Relaxed surfaces of CaHgP2Sn2 (P-3m1)

Miller indices refer to the conventional cell with roughly a = 4.0 Å, c = 10.7 Å. A slab's termination, or an adsorbate's site, needn't be the most stable one. Unless it was free, the lattice is the bulk crystal's, which may come from another functional.

A (0001) slab (1 Ca, 1 Hg, 2 P and 2 Sn atoms), relaxed in r2SCAN+rVV10 with the first 3 atoms held:
6
Lattice="3.9979 0 0 -1.9989 3.4623 0 0 0 23.5693" pbc="T T F"
Ca 0 0 10.689
P 0 2.308 12.486
Sn 1.999 1.154 13.867
Sn 0 2.308 7.493
P 1.999 1.154 8.891
Hg 0 0 16.474

A (01-11) slab (10 Ca, 10 Hg, 20 P and 20 Sn atoms), relaxed in r2SCAN+rVV10:
60
Lattice="3.9979 0 0 0 22.5715 0 0 0 31.4965" pbc="T T F"
Hg 0 4.732 7.31
Sn 1.999 7.605 7.814
Sn 0 18.85 7.918
P 0 9.128 8.684
P 1.999 20.403 8.706
Ca 1.999 11.177 9.267
Ca 0 22.464 9.27
P 1.999 1.887 9.746
P 0 13.163 9.749
Hg 1.999 6.089 10.324
Sn 1.999 14.745 10.344
Sn 0 3.464 10.358
Hg 0 17.367 10.415
Sn 0 8.536 11.247
Sn 1.999 19.829 11.275
P 1.999 10.159 12.003
P 0 21.456 12.015
Ca 1.999 0.962 12.499
Ca 0 12.249 12.49
P 0 3.015 13.024
P 1.999 14.31 13.011
Sn 1.999 4.701 13.513
Sn 0 15.993 13.516
Hg 0 7.142 13.974
Hg 1.999 18.427 13.999
Sn 1.999 9.623 14.625
Sn 0 20.912 14.634
P 0 11.272 15.332
P 1.999 22.555 15.338
Ca 0 2.124 15.748
Ca 1.999 13.41 15.748
P 1.999 4.265 16.158
P 0 15.549 16.165
Sn 0 5.908 16.863
Sn 1.999 17.197 16.871
Hg 1.999 8.393 17.498
Hg 0 19.678 17.523
Sn 0 10.828 17.98
Sn 1.999 22.119 17.983
P 0 1.234 18.472
P 1.999 12.511 18.485
Ca 1.999 3.286 18.998
Ca 0 14.571 19.006
P 0 5.364 19.481
P 1.999 16.662 19.493
Sn 1.999 6.991 20.221
Sn 0 18.284 20.25
Sn 0 0.785 21.139
Hg 0 9.453 21.082
Sn 1.999 12.075 21.153
Hg 1.999 20.731 21.173
P 0 13.657 21.747
P 1.999 2.362 21.75
Ca 0 4.356 22.227
Ca 1.999 15.643 22.229
P 1.999 6.418 22.791
P 0 17.692 22.812
Sn 0 7.97 23.579
Sn 1.999 19.215 23.682
Hg 0 22.088 24.186

A (01-12) slab (5 Ca, 5 Hg, 10 P and 10 Sn atoms), relaxed in r2SCAN+rVV10:
30
Lattice="3.9979 0 0 0 12.7801 0 0 0 27.0956" pbc="T T F"
Sn 1.999 7.046 7.394
Hg 0 4.442 7.696
P 0 0.093 7.788
Sn 1.999 1.802 7.863
P 0 8.739 7.868
Ca 1.999 10.862 7.871
Hg 1.999 6.337 10.256
Sn 0 8.842 10.488
Ca 0 0.007 10.63
P 1.999 2.162 10.601
P 1.999 10.596 10.825
Sn 0 3.884 10.883
Ca 1.999 1.876 13.548
Hg 0 8.266 13.548
Sn 1.999 10.788 13.47
P 0 12.555 13.541
P 0 3.977 13.554
Sn 1.999 5.744 13.626
Sn 0 12.648 16.212
P 1.999 5.936 16.27
P 1.999 1.59 16.495
Ca 0 3.745 16.466
Sn 0 7.69 16.608
Hg 1.999 10.195 16.839
Sn 1.999 1.949 19.233
Ca 1.999 5.67 19.224
P 0 7.793 19.228
P 0 3.659 19.308
Hg 0 12.09 19.4
Sn 1.999 9.486 19.702

A (0001) slab (2 Ca, 2 Hg, 4 P and 4 Sn atoms), relaxed in r2SCAN+rVV10:
12
Lattice="3.9979 0 0 0 6.9245 0 0 0 25.7616" pbc="T T F"
Hg 0 6.89 7.21
Sn 0 2.372 9.65
Sn 1.999 5.7 9.73
P 1.999 1.158 10.991
P 0 4.604 11.167
Ca 0 0.028 12.847
Ca 1.999 3.434 12.914
P 1.999 5.783 14.594
P 0 2.304 14.771
Sn 0 4.687 16.031
Sn 1.999 1.09 16.111
Hg 1.999 3.497 18.552

A (01-19) slab (10 Ca, 10 Hg, 20 P and 20 Sn atoms), relaxed in r2SCAN+rVV10 with the first 33 atoms held:
60
Lattice="3.9979 0 0 -1.9989 32.9598 0 0 0 29.6807" pbc="T T F"
P 0 11.497 11.825
Ca 0 6.546 12.019
Sn 0 16.311 12.023
P 0 1.596 12.214
Hg 1.999 24.663 12.584
P 1.999 14.77 12.953
Sn 1.999 0.055 13.144
Ca 1.999 9.82 13.148
Sn 1.999 19.584 13.152
P 1.999 4.87 13.343
Hg 0 27.936 13.712
P 0 18.043 14.081
Sn 0 3.328 14.272
Ca 0 13.093 14.276
Sn 0 22.857 14.28
P 0 8.143 14.471
Hg 1.999 31.209 14.84
P 1.999 21.316 15.21
Sn 1.999 6.602 15.401
Ca 1.999 16.366 15.405
Sn 1.999 26.131 15.408
P 1.999 11.416 15.599
Hg 1.999 1.523 15.969
P 0 24.59 16.338
Sn 0 9.875 16.529
Ca 0 19.639 16.533
Sn 0 29.404 16.537
P 0 14.689 16.728
Hg 0 4.796 17.097
P 1.999 27.863 17.466
Sn 1.999 13.148 17.657
Ca 1.999 22.913 17.661
P 1.999 17.962 17.856
Sn 0 3.038 7.578
P 1.999 1.603 8.55
Sn 1.999 6.48 8.642
P 0 4.976 9.596
Ca 0 0.032 9.772
Sn 0 9.752 9.765
Hg 1.999 20.829 9.876
P 1.999 8.228 10.722
Ca 1.999 3.294 10.829
Hg 0 23.029 10.8
Sn 1.999 13.037 10.878
P 0 31.256 11.159
Sn 1.999 29.981 12.295
Sn 1.999 32.431 17.389
P 0 31.159 18.527
Hg 1.999 8.209 18.723
Sn 0 16.418 18.808
Ca 0 26.161 18.861
P 0 21.231 18.958
Hg 0 10.74 19.743
Sn 1.999 19.707 19.916
Ca 1.999 29.422 19.915
P 1.999 24.479 20.089
Sn 0 22.975 21.043
Hg 1.999 12.786 21.101
P 0 27.852 21.137
Sn 1.999 26.416 22.109

A (01-19) slab (15 Ca, 15 Hg, 30 P and 30 Sn atoms), relaxed in r2SCAN+rVV10 with the first 31 atoms held:
90
Lattice="3.9979 0 0 -1.9989 32.9598 0 0 0 35.3224" pbc="T T F"
Hg 1.999 31.209 14.84
P 1.999 21.316 15.21
Sn 1.999 6.602 15.401
Ca 1.999 16.366 15.405
Sn 1.999 26.131 15.408
P 1.999 11.416 15.599
Hg 1.999 1.523 15.969
P 0 24.59 16.338
Sn 0 9.875 16.529
Ca 0 19.639 16.533
Sn 0 29.404 16.537
P 0 14.689 16.728
Hg 0 4.796 17.097
P 1.999 27.863 17.466
Sn 1.999 13.148 17.657
Ca 1.999 22.913 17.661
Sn 1.999 32.677 17.665
P 1.999 17.962 17.856
Hg 1.999 8.069 18.225
P 0 31.136 18.595
Sn 1.999 2.991 18.793
Sn 0 16.421 18.786
Ca 0 26.186 18.79
P 0 21.236 18.984
Hg 0 11.343 19.354
P 0 1.449 19.723
Sn 0 6.264 19.922
Sn 1.999 19.695 19.914
Ca 1.999 29.459 19.918
P 1.999 24.509 20.113
Hg 1.999 14.616 20.482
Sn 0 2.995 7.589
P 1.999 1.586 8.604
Sn 1.999 6.477 8.615
P 0 4.99 9.588
Sn 0 9.789 9.744
Hg 1.999 19.901 9.708
Ca 0 0.034 9.865
P 1.999 8.264 10.693
Ca 1.999 3.317 10.838
Sn 1.999 13.06 10.876
Hg 0 21.951 11.085
P 0 31.274 11.27
P 0 11.523 11.829
Ca 0 6.581 11.971
Sn 0 16.347 11.989
Hg 1.999 24.471 12.005
P 0 1.661 12.28
Sn 1.999 29.848 12.26
Hg 0 26.987 12.626
P 1.999 14.799 12.941
Ca 1.999 9.831 13.115
Sn 1.999 19.6 13.143
Sn 1.999 0.128 13.178
P 1.999 4.91 13.366
P 0 18.05 14.076
Ca 0 13.119 14.246
Sn 0 3.383 14.265
Sn 0 22.866 14.274
P 0 8.147 14.489
P 1.999 4.715 20.833
Sn 1.999 9.47 21.051
Sn 0 22.963 21.06
Ca 0 32.713 21.077
P 0 27.775 21.225
P 0 7.949 21.956
Sn 0 12.726 22.124
Ca 0 3.029 22.216
Sn 1.999 26.231 22.167
P 1.999 31.03 22.387
Hg 0 19.258 22.838
P 1.999 11.203 23.026
Sn 1.999 16.025 23.056
Sn 0 29.475 23.309
Ca 1.999 6.282 23.354
P 1.999 1.333 23.508
Hg 1.999 21.837 23.63
P 0 14.562 23.999
Hg 0 24.491 24.343
Ca 0 9.553 24.476
Sn 1.999 32.752 24.466
P 0 4.601 24.635
Ca 1.999 12.85 25.427
Hg 1.999 27.013 25.398
Sn 1.999 3.076 25.587
P 1.999 7.883 25.73
Sn 0 6.398 26.708
P 0 11.301 26.695
Hg 0 29.09 26.737
Sn 1.999 9.897 27.719

A (01-11) slab (5 Ca, 5 Hg, 10 P and 10 Sn atoms), relaxed in r2SCAN+rVV10 with the first 13 atoms held:
30
Lattice="3.9979 0 0 -1.9989 11.2858 0 0 0 31.0706" pbc="T T F"
Ca 1.999 1.062 12.453
P 0 3.127 13
Sn 1.999 4.796 13.675
Hg 0 7.236 14.101
Sn 1.999 9.677 14.527
P 1.999 0.059 15.201
Ca 0 2.124 15.748
P 1.999 4.189 16.295
Sn 0 5.858 16.97
Hg 1.999 8.298 17.396
Sn 0 10.739 17.822
P 0 1.122 18.497
Ca 1.999 3.186 19.044
Hg 0 4.841 7.274
Sn 1.999 7.779 7.73
P 0 9.255 8.667
Ca 0 0.028 9.233
P 1.999 2.025 9.722
Hg 1.999 6.186 10.19
Sn 0 3.604 10.359
Sn 0 8.594 11.221
P 1.999 10.229 11.943
P 0 5.305 19.544
Sn 1.999 6.951 20.242
Sn 0 0.682 21.152
Hg 0 9.389 21.178
P 1.999 2.268 21.773
Ca 0 4.267 22.254
P 1.999 6.34 22.809
Sn 0 7.858 23.648

A (10-12) slab (5 Ca, 5 Hg, 10 P and 10 Sn atoms), relaxed in r2SCAN+rVV10 with the first 20 atoms held:
30
Lattice="3.9979 0 0 0 12.7801 0 0 0 33.9844" pbc="T T F"
P 1.999 4.391 12.138
P 0 8.038 13.116
Sn 1.999 1.98 13.33
Ca 0 5.276 14.082
Hg 1.999 11.666 14.082
Sn 1.999 8.573 14.834
P 0 2.515 15.048
P 1.999 6.162 16.026
Sn 0 0.104 16.24
Ca 1.999 3.4 16.992
Hg 0 9.791 16.992
Sn 0 6.697 17.744
P 1.999 0.639 17.958
P 0 4.286 18.936
Sn 1.999 11.008 19.15
Ca 0 1.525 19.902
Hg 1.999 7.915 19.902
Sn 1.999 4.821 20.654
P 0 11.543 20.868
P 1.999 2.41 21.846
Sn 1.999 5.335 8.022
P 0 6.401 9.345
Sn 0 3.872 10.375
Ca 1.999 7.172 11.294
Hg 0 8.371 22.198
Ca 1.999 12.343 22.667
Sn 0 2.853 23.532
P 0 0.455 24.648
Hg 1.999 3.314 26.035
Sn 1.999 0.374 26.349

A (10-12) slab (7 Ca, 7 Hg, 14 P and 14 Sn atoms), relaxed in r2SCAN+rVV10 with the first 20 atoms held:
42
Lattice="3.9979 0 0 0 12.7801 0 0 0 39.8044" pbc="T T F"
P 0 2.515 15.048
P 1.999 6.162 16.026
Sn 0 0.104 16.24
Ca 1.999 3.4 16.992
Hg 0 9.791 16.992
Sn 0 6.697 17.744
P 1.999 0.639 17.958
P 0 4.286 18.936
Sn 1.999 11.008 19.15
Ca 0 1.525 19.902
Hg 1.999 7.915 19.902
Sn 1.999 4.821 20.654
P 0 11.543 20.868
P 1.999 2.41 21.846
Sn 0 9.132 22.06
Hg 0 6.039 22.812
Ca 1.999 12.429 22.812
Sn 0 2.945 23.564
P 1.999 9.667 23.778
P 0 0.534 24.756
Sn 1.999 5.457 8.052
P 0 6.531 9.372
Sn 0 4.001 10.394
Ca 1.999 7.279 11.32
P 1.999 4.509 12.175
P 0 8.143 13.183
Sn 1.999 2.072 13.289
Hg 1.999 11.583 13.776
Ca 0 5.365 14.089
Sn 1.999 8.599 14.8
Sn 1.999 7.211 24.989
Ca 0 10.47 25.683
Hg 1.999 4.28 26.296
Sn 1.999 0.997 26.496
P 0 7.732 26.605
P 1.999 11.287 27.65
Ca 1.999 8.416 28.486
Hg 0 5.124 28.566
Sn 0 11.726 29.336
P 0 9.326 30.448
Hg 1.999 12.168 31.859
Sn 1.999 9.227 32.15

A (01-18) slab (9 Ca, 9 Hg, 18 P and 18 Sn atoms), relaxed in r2SCAN+rVV10 with the first 28 atoms held:
54
Lattice="3.9979 0 0 0 29.708 0 0 0 29.2927" pbc="T T F"
P 0 1.502 12.149
Ca 0 6.456 12.143
P 0 11.41 12.136
Hg 0 21.31 12.143
Sn 0 16.213 12.517
Sn 1.999 29.635 13.02
P 1.999 4.73 13.401
Ca 1.999 9.684 13.394
P 1.999 14.638 13.388
Hg 1.999 24.538 13.394
Sn 1.999 19.441 13.769
Sn 0 3.155 14.272
Ca 0 12.912 14.646
P 0 17.866 14.64
Hg 0 27.766 14.646
P 0 7.958 14.653
Sn 0 22.669 15.021
Sn 1.999 6.383 15.523
Hg 1.999 1.286 15.898
P 1.999 11.186 15.905
Ca 1.999 16.14 15.898
P 1.999 21.094 15.891
Sn 1.999 25.897 16.273
Sn 0 9.611 16.775
P 0 24.322 17.143
Hg 0 4.514 17.15
P 0 14.414 17.157
Ca 0 19.368 17.15
Sn 0 3.122 7.566
P 1.999 1.65 8.483
Sn 1.999 6.521 8.76
Hg 0 17.593 9.298
Ca 0 0.034 9.645
P 0 4.982 9.656
Sn 0 9.744 10.01
Hg 1.999 19.759 10.293
Ca 1.999 3.255 10.821
P 1.999 8.186 10.909
P 1.999 27.954 10.967
Sn 1.999 12.985 11.245
Sn 0 26.637 12.055
Sn 0 28.895 17.237
Sn 1.999 12.839 18.048
P 1.999 27.578 18.326
P 1.999 17.638 18.383
Ca 1.999 22.569 18.472
Hg 1.999 6.065 19
Sn 0 16.08 19.283
P 0 20.842 19.636
Ca 0 25.79 19.648
Hg 0 8.231 19.995
Sn 1.999 19.303 20.533
P 1.999 24.174 20.81
Sn 0 22.702 21.727

A (01-19) slab (10 Ca, 10 Hg, 20 P and 20 Sn atoms), relaxed in r2SCAN+rVV10 with the first 35 atoms held:
60
Lattice="3.9979 0 0 -1.9989 32.9598 0 0 0 30.2488" pbc="T T F"
Hg 0 14.843 12.023
P 0 4.95 12.393
Ca 0 0 12.588
Sn 0 9.765 12.591
Sn 1.999 23.195 12.584
P 1.999 28.01 12.782
Hg 1.999 18.116 13.152
P 1.999 8.223 13.521
Ca 1.999 3.273 13.716
Sn 1.999 13.038 13.72
Sn 0 26.468 13.712
P 0 31.283 13.911
Hg 0 21.39 14.28
P 0 11.497 14.649
Ca 0 6.546 14.844
Sn 0 16.311 14.848
Sn 1.999 29.742 14.84
P 0 1.596 15.039
Hg 1.999 24.663 15.408
P 1.999 14.77 15.778
Sn 1.999 0.055 15.969
Ca 1.999 9.82 15.973
Sn 1.999 19.584 15.977
P 1.999 4.87 16.168
Hg 0 27.936 16.537
P 0 18.043 16.906
Sn 0 3.328 17.097
Ca 0 13.093 17.101
Sn 0 22.857 17.105
P 0 8.143 17.296
Hg 1.999 31.209 17.665
P 1.999 21.316 18.034
Sn 1.999 6.602 18.225
Ca 1.999 16.366 18.229
P 1.999 11.416 18.424
Hg 0 3.608 6.898
Sn 1.999 29.444 8.141
Hg 1.999 5.654 8.254
P 0 28.01 9.116
Sn 0 32.896 9.19
Hg 0 8.189 9.28
P 1.999 31.396 10.157
Sn 0 3.214 10.335
Ca 1.999 26.43 10.341
Hg 1.999 11.76 10.574
P 1.999 1.685 11.272
Ca 0 29.705 11.387
Sn 1.999 6.489 11.468
P 0 24.7 11.732
Sn 1.999 25.905 17.987
P 0 24.62 19.1
Sn 0 9.873 19.367
Ca 0 19.62 19.418
P 0 14.686 19.524
Sn 1.999 13.162 20.48
Ca 1.999 22.876 20.479
P 1.999 17.937 20.652
Sn 0 16.436 21.604
P 0 21.306 21.701
Sn 1.999 19.873 22.675

A (10-11) slab (5 Ca, 5 Hg, 10 P and 10 Sn atoms), relaxed in r2SCAN+rVV10 with the first 21 atoms held:
30
Lattice="3.9979 0 0 1.9989 11.2858 0 0 0 34.5452" pbc="T T F"
Hg 3.998 2.988 12.33
P 1.999 6.743 12.327
P 3.998 10.518 12.332
Sn 3.998 0.193 13.854
Ca 3.998 8.099 13.977
Sn 1.999 4.72 14.101
Hg 1.999 1.925 15.625
P 3.998 5.68 15.623
P 1.999 9.456 15.627
Sn 3.998 10.416 17.149
Ca 1.999 7.037 17.273
Sn 3.998 3.658 17.396
Hg 3.998 0.863 18.92
P 1.999 4.618 18.918
P 3.998 8.394 18.922
Sn 1.999 9.354 20.445
Ca 3.998 5.975 20.568
Sn 1.999 2.596 20.691
P 3.998 3.556 22.213
P 1.999 7.332 22.218
Hg 3.998 11.087 22.216
Sn 1.999 6.698 8.087
P 3.998 8.105 9.051
Sn 3.998 5.866 10.683
Ca 1.999 9.262 10.776
Ca 1.999 4.78 23.745
Sn 3.998 8.177 23.772
P 3.998 6.06 25.464
Hg 1.999 9.115 26.133
Sn 1.999 6.333 27.139

A (01-13) slab (5 Ca, 5 Hg, 10 P and 10 Sn atoms), relaxed in r2SCAN+rVV10 with the first 10 atoms held:
30
Lattice="3.9979 0 0 -1.9989 14.9421 0 0 0 26.7705" pbc="T T F"
Hg 1.999 11.081 11.794
Sn 0 8.703 12.488
P 1.999 6.908 12.618
Ca 0 4.813 13.038
P 1.999 2.719 13.458
Sn 0 0.924 13.588
Hg 0 13.488 14.283
Sn 1.999 11.11 14.977
P 0 9.315 15.107
Ca 1.999 7.22 15.527
Sn 0 3.652 7.466
P 1.999 1.934 7.728
Ca 1.999 14.935 8.174
Sn 1.999 11.056 8.67
P 0 12.797 8.783
Hg 0 8.708 9.339
Sn 1.999 6.256 9.998
P 0 4.508 10.142
Ca 1.999 2.456 10.516
P 0 0.348 11.053
Sn 0 13.563 11.263
P 0 5.112 15.942
Sn 1.999 3.362 16.043
Sn 0 13.534 17.172
Hg 0 1.127 17.465
P 1.999 11.818 17.505
Ca 0 9.622 17.97
P 1.999 7.655 18.358
Sn 0 5.944 18.611
Hg 1.999 2.8 19.354

A (10-10) slab (5 Ca, 5 Hg, 10 P and 10 Sn atoms), relaxed in r2SCAN+rVV10 with the first 18 atoms held:
30
Lattice="3.9979 0 0 0 10.7416 0 0 0 33.4854" pbc="T T F"
Sn 1.999 3.179 12.126
P 1.999 8.944 12.126
Ca 0 0 13.28
Hg 0 5.371 13.28
P 1.999 1.798 14.435
Sn 1.999 7.563 14.435
Sn 0 3.179 15.589
P 0 8.944 15.589
Ca 1.999 0 16.743
Hg 1.999 5.371 16.743
P 0 1.798 17.897
Sn 0 7.563 17.897
Sn 1.999 3.179 19.051
P 1.999 8.944 19.051
Ca 0 0 20.205
Hg 0 5.371 20.205
P 1.999 1.798 21.359
Sn 1.999 7.563 21.359
Sn 1.999 7.594 7.558
P 0 8.846 8.752
Hg 1.999 5.438 9.707
Ca 1.999 0.053 9.903
P 0 1.83 10.993
Sn 0 7.58 11.062
Sn 0 3.162 22.423
P 0 8.911 22.492
Ca 1.999 10.688 23.583
Hg 1.999 5.303 23.779
P 0 1.895 24.733
Sn 1.999 3.148 25.927

A (20-21) slab (7 Ca, 7 Hg, 14 P and 14 Sn atoms), relaxed in r2SCAN+rVV10 with the first 23 atoms held:
42
Lattice="3.9979 0 0 1.9989 21.7604 0 0 0 30.8435" pbc="T T F"
P 1.999 7.912 12.287
Sn 3.998 17.337 12.637
Hg 3.998 4.201 12.858
Sn 1.999 12.825 13.079
P 1.999 0.489 13.429
Ca 3.998 9.503 13.713
P 1.999 18.517 13.996
Sn 1.999 6.181 14.346
Hg 3.998 14.805 14.567
Sn 3.998 1.669 14.788
P 1.999 11.094 15.138
Ca 3.998 20.108 15.422
P 3.998 7.361 15.705
Sn 1.999 16.786 16.055
Hg 1.999 3.65 16.276
Sn 3.998 12.274 16.497
P 1.999 21.699 16.847
Ca 1.999 8.952 17.131
P 3.998 17.966 17.414
Sn 3.998 5.63 17.764
Hg 1.999 14.254 17.985
Sn 1.999 1.118 18.206
P 3.998 10.543 18.556
Sn 1.999 7.326 8.097
P 3.998 8.843 8.868
Sn 1.999 17.881 9.228
Ca 1.999 10.204 10.426
P 3.998 18.959 10.581
Sn 3.998 6.825 10.785
Hg 1.999 15.424 11.04
P 3.998 11.734 11.789
Ca 1.999 20.684 12.094
Ca 1.999 19.541 18.747
P 1.999 6.743 19.074
Hg 3.998 3.019 19.828
Sn 1.999 11.596 19.968
P 3.998 21.247 20.266
Ca 3.998 8.219 20.412
Sn 3.998 0.548 21.626
P 1.999 9.723 21.935
Hg 3.998 12.835 22.209
Sn 3.998 10.215 23.564

A (10-12) slab (5 Ca, 5 Hg, 10 P and 10 Sn atoms), relaxed in r2SCAN+rVV10 with the first 20 atoms held:
30
Lattice="3.9979 0 0 0 12.7801 0 0 0 33.9844" pbc="T T F"
P 1.999 4.391 12.138
P 0 8.038 13.116
Sn 1.999 1.98 13.33
Ca 0 5.276 14.082
Hg 1.999 11.666 14.082
Sn 1.999 8.573 14.834
P 0 2.515 15.048
P 1.999 6.162 16.026
Sn 0 0.104 16.24
Ca 1.999 3.4 16.992
Hg 0 9.791 16.992
Sn 0 6.697 17.744
P 1.999 0.639 17.958
P 0 4.286 18.936
Sn 1.999 11.008 19.15
Ca 0 1.525 19.902
Hg 1.999 7.915 19.902
Sn 1.999 4.821 20.654
P 0 11.543 20.868
P 1.999 2.41 21.846
Sn 1.999 5.331 8.021
P 0 6.394 9.344
Sn 0 3.856 10.389
Ca 1.999 7.183 11.285
Hg 0 11.192 11.818
Hg 0 8.389 22.166
Ca 1.999 12.398 22.699
Sn 0 2.945 23.596
P 0 0.407 24.64
Sn 1.999 1.47 25.963

A (10-12) slab (7 Ca, 7 Hg, 14 P and 14 Sn atoms), relaxed in r2SCAN+rVV10 with the first 20 atoms held:
42
Lattice="3.9979 0 0 0 12.7801 0 0 0 39.8044" pbc="T T F"
P 0 2.515 15.048
P 1.999 6.162 16.026
Sn 0 0.104 16.24
Ca 1.999 3.4 16.992
Hg 0 9.791 16.992
Sn 0 6.697 17.744
P 1.999 0.639 17.958
P 0 4.286 18.936
Sn 1.999 11.008 19.15
Ca 0 1.525 19.902
Hg 1.999 7.915 19.902
Sn 1.999 4.821 20.654
P 0 11.543 20.868
P 1.999 2.41 21.846
Sn 0 9.132 22.06
Hg 0 6.039 22.812
Ca 1.999 12.429 22.812
Sn 0 2.945 23.564
P 1.999 9.667 23.778
P 0 0.534 24.756
Sn 1.999 5.473 8.048
P 0 6.537 9.376
Sn 0 3.998 10.382
Ca 1.999 7.3 11.307
Hg 0 11.099 11.499
P 1.999 4.5 12.169
P 0 8.129 13.196
Sn 1.999 2.067 13.294
Hg 1.999 11.618 13.789
Ca 0 5.351 14.09
Sn 1.999 8.607 14.806
Sn 1.999 7.222 24.999
Ca 0 10.478 25.714
Hg 1.999 4.211 26.016
Sn 1.999 0.982 26.511
P 0 7.7 26.608
P 1.999 11.33 27.635
Hg 0 4.73 28.306
Ca 1.999 8.53 28.497
Sn 0 11.831 29.422
P 0 9.292 30.428
Sn 1.999 10.356 31.756

A (30-32) slab (10 Ca, 10 Hg, 20 P and 20 Sn atoms), relaxed in r2SCAN+rVV10 with the first 36 atoms held:
60
Lattice="3.9979 0 0 0 32.9603 0 0 0 31.0238" pbc="T T F"
Sn 1.999 28.155 12.023
P 1.999 7.532 12.313
Hg 0 3.796 12.691
Ca 1.999 20.276 12.691
P 1.999 0.06 13.069
Sn 0 16.926 13.152
Sn 1.999 12.397 13.359
P 0 29.263 13.442
Ca 0 9.047 13.819
Hg 1.999 25.527 13.819
P 0 21.791 14.197
Sn 1.999 5.697 14.28
Sn 0 1.168 14.487
P 1.999 18.034 14.57
Hg 0 14.298 14.948
Ca 1.999 30.778 14.948
P 1.999 10.562 15.325
Sn 0 27.428 15.408
Sn 1.999 22.899 15.616
P 0 6.805 15.698
Hg 1.999 3.069 16.076
Ca 0 19.549 16.076
Sn 1.999 16.199 16.537
P 0 32.293 16.454
Sn 0 11.67 16.744
P 1.999 28.536 16.827
Ca 1.999 8.32 17.204
Hg 0 24.8 17.204
P 1.999 21.064 17.582
Sn 0 4.97 17.665
Sn 1.999 0.441 17.872
P 0 17.307 17.955
Hg 1.999 13.571 18.333
Ca 0 30.051 18.333
P 0 9.835 18.71
Sn 0 22.172 19.001
Sn 1.999 7.161 8.099
P 0 8.637 8.948
Sn 0 28.771 9.286
Sn 1.999 17.579 9.748
P 1.999 30.273 10.05
Ca 1.999 9.918 10.573
Sn 0 6.522 10.761
P 0 18.606 11.141
Hg 1.999 15.078 11.473
Ca 0 31.617 11.652
P 0 11.374 12.014
P 1.999 6.012 19.033
Ca 1.999 18.735 19.352
Hg 0 2.277 19.566
P 1.999 31.705 19.884
Sn 1.999 10.813 20.174
Ca 0 7.418 20.444
P 0 20.192 20.928
Hg 1.999 23.249 21.344
Sn 0 32.722 21.277
P 1.999 8.842 22.044
Hg 0 11.938 22.474
Sn 1.999 20.575 22.582
Sn 0 9.253 23.695
